Relaxed structures: Fm-3m Al(100) on P42/mnm V8N(100)

10 cells of Al(100) on 3 of V8N(100), with [021] along [010]; the film is strained by −0.4% and −2.5% in the plane and +1.8% along its normal. The learned potential PET-MAD placed the film on the substrate, for up to three pairs of terminations. DFT then relaxed up to 6 Å on each side of the interface, with the rest of the substrate held and the rest of the film rigid, and the same atoms of each slab alone.

The interface (Al60N9V72), relaxed in r2SCAN+rVV10:
141
Lattice="0 8.6726 0 -8.8615 0 0 0 0 38.4" pbc="T T F"
V -5.913 7.174 7.419
V -2.96 7.174 7.419
V -0.006 7.174 7.419
V -7.386 5.369 7.832
V -4.432 5.369 7.832
V -1.478 5.369 7.832
V -5.91 3.298 7.904
V -2.956 3.298 7.904
V -0.002 3.298 7.904
V -7.387 1.157 8.059
V -4.433 1.157 8.059
V -1.48 1.157 8.059
N -5.912 8.618 8.655
N -2.958 8.618 8.655
N -0.004 8.618 8.655
V -7.388 7.683 9.741
V -4.434 7.683 9.741
V -1.481 7.683 9.741
V -5.908 5.475 9.838
V -2.954 5.475 9.838
V 0 5.475 9.838
V -7.386 3.352 9.927
V -4.432 3.352 9.927
V -1.478 3.352 9.927
V -5.909 1.304 10.129
V -2.955 1.304 10.129
V -0.001 1.304 10.129
V -7.385 5.709 11.786
V -4.431 5.709 11.786
V -1.477 5.709 11.786
V -8.86 7.684 12.008
V -5.906 7.684 12.008
V -2.952 7.684 12.008
V -7.385 1.101 12.125
V -4.431 1.101 12.125
V -1.477 1.101 12.125
V -5.908 3.359 12.142
V -2.954 3.359 12.142
V 0 3.359 12.142
N -7.385 4.336 13.12
N -4.431 4.336 13.12
N -1.477 4.336 13.12
V -8.86 5.32 14.093
V -5.909 5.316 14.11
V -2.956 5.316 14.082
V -7.383 7.592 14.12
V -4.433 7.59 14.107
V -1.472 7.587 14.111
V -8.857 0.995 14.221
V -5.907 0.996 14.227
V -2.955 0.995 14.222
V -7.379 2.983 14.485
V -4.439 2.986 14.494
V -1.473 2.968 14.463
V -8.84 7.333 16.102
V -5.912 7.324 16.102
V -2.955 7.314 16.07
V -7.369 5.333 16.347
V -4.436 5.319 16.349
V -1.467 5.32 16.281
V -1.478 0.98 16.447
V -8.843 3.226 16.423
V -2.971 3.216 16.437
V -7.385 0.994 16.482
V -4.427 0.987 16.489
V -5.894 3.236 16.502
N -5.894 0.003 17.472
N 0 0.02 17.504
N -2.938 8.659 17.475
V -2.856 5.36 18.347
V -4.398 7.574 18.268
V -1.46 7.612 18.314
V -1.442 3.354 18.396
V -8.857 5.411 18.382
V -7.379 7.684 18.405
V -7.386 3.372 18.517
V -5.879 5.478 18.557
V -4.422 3.341 18.667
V -5.978 1.341 18.838
V -2.905 1.343 18.804
V -0.119 1.389 18.83
Al -4.084 5.586 20.543
Al -1.423 5.949 20.509
Al -7.625 6.034 20.543
Al -5.646 7.728 20.498
Al -2.624 3.239 20.664
Al -8.807 3.483 20.725
Al -6.04 3.732 20.737
Al -1.617 0.137 20.786
Al -7.625 0.813 20.9
Al -4.54 1.445 20.89
Al -5.263 6.039 22.837
Al -2.553 6.846 22.793
Al -8.682 7.657 22.789
Al -0.638 1.663 22.872
Al -4.259 3.427 22.864
Al -1.592 4.253 22.884
Al -3.235 0.789 22.992
Al -6.9 2.503 22.968
Al -7.82 5.052 22.954
Al -5.983 8.647 22.973
Al -7.814 0.76 24.926
Al -5.119 1.665 24.938
Al -2.453 2.518 24.918
Al -8.685 3.368 24.932
Al -6.009 4.265 24.917
Al -3.375 5.127 24.877
Al -0.716 5.992 24.875
Al -6.921 6.864 24.907
Al -4.23 7.708 24.908
Al -1.552 8.559 24.915
Al -3.355 0.781 26.912
Al -0.696 1.648 26.912
Al -6.899 2.515 26.912
Al -4.241 3.383 26.912
Al -1.583 4.25 26.912
Al -7.786 5.117 26.912
Al -5.127 5.985 26.912
Al -2.469 6.852 26.912
Al -8.672 7.719 26.912
Al -6.013 8.586 26.912
Al -7.788 0.781 28.95
Al -5.129 1.648 28.95
Al -2.471 2.515 28.95
Al -8.674 3.382 28.95
Al -6.015 4.25 28.95
Al -3.357 5.117 28.95
Al -0.699 5.984 28.95
Al -6.902 6.851 28.95
Al -4.243 7.719 28.95
Al -1.585 8.586 28.95
Al -3.356 0.78 31.001
Al -0.698 1.647 31.001
Al -6.901 2.515 31.001
Al -4.242 3.382 31.001
Al -1.584 4.249 31.001
Al -7.787 5.117 31.001
Al -5.129 5.984 31.001
Al -2.47 6.851 31.001
Al -8.673 7.718 31.001
Al -6.015 8.586 31.001

The strained slab of Fm-3m Al(100) alone (Al60), relaxed in r2SCAN+rVV10:
60
Lattice="0 8.6726 0 -8.8615 0 0 0 0 24" pbc="T T F"
Al -7.78 0.759 6.994
Al -5.122 1.626 6.994
Al -2.463 2.493 6.994
Al -8.666 3.361 6.994
Al -6.008 4.228 6.994
Al -3.349 5.095 6.994
Al -0.691 5.962 6.994
Al -6.894 6.83 6.994
Al -4.235 7.697 6.994
Al -1.577 8.564 6.994
Al -3.349 0.759 9.007
Al -0.691 1.626 9.007
Al -6.894 2.493 9.007
Al -4.235 3.361 9.007
Al -1.577 4.228 9.007
Al -7.78 5.095 9.007
Al -5.122 5.962 9.007
Al -2.463 6.83 9.007
Al -8.666 7.697 9.007
Al -6.008 8.564 9.007
Al -7.78 0.759 11.036
Al -5.121 1.626 11.036
Al -2.463 2.493 11.036
Al -8.666 3.36 11.036
Al -6.008 4.228 11.036
Al -3.349 5.095 11.036
Al -0.691 5.962 11.036
Al -6.894 6.829 11.036
Al -4.235 7.697 11.036
Al -1.577 8.564 11.036
Al -3.349 0.759 13.018
Al -0.691 1.626 13.018
Al -6.894 2.493 13.018
Al -4.235 3.361 13.018
Al -1.577 4.228 13.018
Al -7.78 5.095 13.018
Al -5.121 5.962 13.018
Al -2.463 6.83 13.018
Al -8.666 7.697 13.018
Al -6.007 8.564 13.018
Al -7.782 0.758 15.057
Al -5.123 1.626 15.057
Al -2.465 2.493 15.057
Al -8.668 3.36 15.057
Al -6.01 4.227 15.057
Al -3.351 5.095 15.057
Al -0.693 5.962 15.057
Al -6.896 6.829 15.057
Al -4.237 7.696 15.057
Al -1.579 8.564 15.057
Al -3.35 0.758 17.108
Al -0.692 1.625 17.108
Al -6.895 2.493 17.108
Al -4.237 3.36 17.108
Al -1.578 4.227 17.108
Al -7.781 5.094 17.108
Al -5.123 5.962 17.108
Al -2.464 6.829 17.108
Al -8.667 7.696 17.108
Al -6.009 8.563 17.108

The interface (Al60N9V72), relaxed in r2SCAN+rVV10:
141
Lattice="0 8.6726 0 -8.8615 0 0 0 0 38.4" pbc="T T F"
V -7.387 1.058 7.146
V -4.433 1.058 7.146
V -1.479 1.058 7.146
V -5.911 3.21 7.188
V -2.957 3.21 7.188
V -0.003 3.21 7.188
N -7.389 4.445 7.713
N -4.435 4.445 7.713
N -1.481 4.445 7.713
V -5.91 5.258 8.821
V -2.956 5.258 8.821
V -0.002 5.258 8.821
V -7.39 7.572 8.818
V -4.436 7.572 8.818
V -1.482 7.572 8.818
V -5.909 1.021 9.031
V -2.955 1.021 9.031
V -0.002 1.021 9.031
V -7.385 3.058 9.211
V -4.431 3.058 9.211
V -1.477 3.058 9.211
V -5.908 7.333 10.778
V -2.954 7.333 10.778
V 0 7.333 10.778
V -7.384 5.358 11.044
V -4.43 5.358 11.044
V -1.476 5.358 11.044
V -7.385 0.991 11.207
V -4.431 0.991 11.207
V -1.477 0.991 11.207
V -5.908 3.259 11.186
V -2.954 3.259 11.186
V 0 3.259 11.186
N -5.908 0 12.16
N -2.954 0 12.16
N 0 0 12.16
V -7.385 7.695 13.138
V -4.431 7.695 13.138
V -1.477 7.695 13.138
V -5.908 5.437 13.155
V -2.954 5.437 13.155
V 0 5.437 13.155
V -7.385 3.341 13.261
V -4.431 3.341 13.261
V -1.477 3.341 13.261
V -5.908 1.362 13.522
V -2.954 1.362 13.522
V 0 1.362 13.522
V -7.387 5.704 15.101
V -4.439 5.707 15.1
V -1.484 5.699 15.102
V -8.86 7.712 15.39
V -5.912 7.708 15.421
V -2.952 7.712 15.411
V -7.386 1.134 15.511
V -4.439 1.141 15.516
V -1.479 1.15 15.497
V -0.012 3.348 15.537
V -5.909 3.354 15.522
V -2.956 3.354 15.531
N -7.407 4.322 16.464
N -4.456 4.327 16.47
N -1.502 4.328 16.483
V -5.937 5.408 17.325
V -2.984 5.419 17.309
V -0.007 5.413 17.31
V -5.913 1.089 17.542
V -2.939 1.109 17.528
V -0.039 1.075 17.534
V -7.381 7.611 17.496
V -4.478 7.6 17.541
V -1.539 7.613 17.455
V -4.411 3.074 17.95
V -7.41 3.1 17.953
V -1.469 3.136 17.997
V -0.107 7.302 19.3
V -4.701 5.052 19.386
V -7.806 5.221 19.457
V -1.832 5.157 19.497
V -2.931 7.248 19.499
Al -7.436 0.724 19.649
V -5.807 7.193 19.605
Al -4.366 0.737 19.692
Al -1.501 0.779 19.776
Al -6.015 2.87 20.16
Al -3.058 2.993 20.402
Al -0.094 3.02 20.353
Al -6.271 5.097 21.547
Al -1.207 6.755 21.537
Al -7.558 7.429 21.505
Al -3.713 5.853 21.559
Al -5.81 0.683 21.992
Al -0.995 2.318 22.92
Al -7.199 2.959 23.012
Al -3.607 1.637 23.143
Al -1.964 4.849 23.341
Al -4.649 4.126 23.425
Al -8.2 5.682 23.422
Al -5.566 6.884 23.426
Al -2.918 7.706 23.361
Al -0.208 8.46 23.43
Al -8.173 1.524 25.323
Al -5.555 2.348 25.308
Al -2 0.689 25.35
Al -2.868 3.227 25.385
Al -0.216 4.048 25.353
Al -6.411 4.958 25.373
Al -3.737 5.86 25.374
Al -1.129 6.701 25.364
Al -7.32 7.593 25.382
Al -4.658 8.501 25.364
Al -6.422 0.643 27.37
Al -3.763 1.51 27.37
Al -1.105 2.377 27.37
Al -7.308 3.244 27.37
Al -4.649 4.112 27.37
Al -1.991 4.979 27.37
Al -8.194 5.846 27.37
Al -5.535 6.713 27.37
Al -2.877 7.581 27.37
Al -0.219 8.448 27.37
Al -1.993 0.642 29.409
Al -8.196 1.51 29.409
Al -5.538 2.377 29.409
Al -2.879 3.244 29.409
Al -0.221 4.111 29.409
Al -6.424 4.979 29.409
Al -3.765 5.846 29.409
Al -1.107 6.713 29.409
Al -7.31 7.58 29.409
Al -4.651 8.447 29.409
Al -6.423 0.642 31.459
Al -3.765 1.509 31.459
Al -1.106 2.376 31.459
Al -7.309 3.244 31.459
Al -4.651 4.111 31.459
Al -1.992 4.978 31.459
Al -8.195 5.845 31.459
Al -5.537 6.713 31.459
Al -2.878 7.58 31.459
Al -0.22 8.447 31.459

The interface (Al60N9V72), relaxed in r2SCAN+rVV10:
141
Lattice="0 8.6726 0 -8.8615 0 0 0 0 38.4" pbc="T T F"
V -5.915 1.236 6.925
V -2.961 1.236 6.925
V -0.007 1.236 6.925
V -7.381 3.187 7.016
V -4.427 3.187 7.016
V -1.473 3.187 7.016
V -5.911 7.429 8.367
V -2.958 7.429 8.367
V -0.004 7.429 8.367
V -7.384 5.439 8.741
V -4.43 5.439 8.741
V -1.476 5.439 8.741
V -7.387 1.098 8.919
V -4.433 1.098 8.919
V -1.48 1.098 8.919
V -5.907 3.263 8.921
V -2.954 3.263 8.921
V 0 3.263 8.921
N -5.911 8.632 9.828
N -2.957 8.632 9.828
N -0.003 8.632 9.828
V -8.86 5.497 10.798
V -5.906 5.497 10.798
V -2.952 5.497 10.798
V -7.388 7.683 10.798
V -4.434 7.683 10.798
V -1.481 7.683 10.798
V -7.384 3.375 10.97
V -4.431 3.375 10.97
V -1.477 3.375 10.97
V -5.909 1.338 11.196
V -2.956 1.338 11.196
V -0.002 1.338 11.196
V -7.385 5.698 12.794
V -4.431 5.698 12.794
V -1.477 5.698 12.794
V -5.908 7.677 13.055
V -2.954 7.677 13.055
V 0 7.677 13.055
V -7.385 1.101 13.161
V -4.431 1.101 13.161
V -1.477 1.101 13.161
V -5.908 3.359 13.178
V -2.954 3.359 13.178
V 0 3.359 13.178
N -4.432 4.353 14.149
N -1.473 4.349 14.151
N -7.386 4.352 14.152
V -8.858 5.318 15.141
V -5.909 5.304 15.144
V -2.948 5.301 15.138
V -4.425 7.577 15.149
V -8.86 0.975 15.247
V -5.912 0.979 15.231
V -2.941 0.976 15.237
V -7.383 7.581 15.163
V -1.458 7.57 15.153
V -7.398 2.973 15.48
V -4.438 2.97 15.468
V -1.472 2.97 15.479
V -5.896 7.306 17.113
V -2.94 7.287 17.098
V -8.838 7.314 17.168
V -5.946 3.239 17.366
V -2.99 3.232 17.379
V -0.016 3.23 17.43
V -7.388 5.308 17.399
V -4.453 5.302 17.385
V -1.488 5.287 17.377
V -7.367 0.965 17.505
V -4.398 0.966 17.457
V -1.473 0.963 17.516
N -5.87 0.114 18.472
N -2.911 0.073 18.477
N -8.83 0.074 18.582
V -4.365 7.776 19.242
V -1.45 7.63 19.278
V -7.238 7.733 19.344
V -0.074 5.454 19.369
Al -4.527 3.123 19.512
V -3.156 5.469 19.461
Al -7.383 3.329 19.601
Al -1.585 3.303 19.569
V -5.942 5.514 19.565
Al -0.054 1.12 20.292
Al -6.094 1.164 21.02
Al -1.627 5.465 21.503
Al -7.863 6.238 21.511
Al -5.355 7.202 21.528
Al -2.716 8.058 21.483
Al -4.357 4.655 21.655
Al -7.967 2.019 23.193
Al -1.712 1.187 23.284
Al -5.328 2.821 23.331
Al -4.397 0.313 23.395
Al -8.822 4.572 23.437
Al -0.837 7.257 23.445
Al -7.091 8.126 23.38
Al -2.604 3.719 23.471
Al -6.189 5.446 23.476
Al -3.492 6.374 23.549
Al -8.836 0.314 25.419
Al -6.203 1.161 25.428
Al -3.52 2.023 25.431
Al -0.84 2.872 25.445
Al -7.051 3.726 25.426
Al -5.321 7.243 25.436
Al -4.4 4.614 25.48
Al -1.724 5.492 25.47
Al -7.961 6.362 25.46
Al -2.626 8.13 25.468
Al -4.405 0.289 27.455
Al -1.747 1.156 27.455
Al -7.949 2.023 27.455
Al -5.291 2.89 27.455
Al -2.633 3.758 27.455
Al -8.836 4.625 27.455
Al -6.177 5.492 27.455
Al -3.519 6.359 27.455
Al -0.86 7.227 27.455
Al -7.063 8.094 27.455
Al -8.838 0.288 29.493
Al -6.179 1.155 29.493
Al -3.521 2.023 29.493
Al -0.863 2.89 29.493
Al -7.066 3.757 29.493
Al -4.407 4.625 29.493
Al -1.749 5.492 29.493
Al -7.952 6.359 29.493
Al -5.293 7.226 29.493
Al -2.635 8.094 29.493
Al -4.406 0.288 31.544
Al -1.748 1.155 31.544
Al -7.951 2.022 31.544
Al -5.293 2.89 31.544
Al -2.634 3.757 31.544
Al -8.837 4.624 31.544
Al -6.179 5.492 31.544
Al -3.52 6.359 31.544
Al -0.862 7.226 31.544
Al -7.065 8.093 31.544
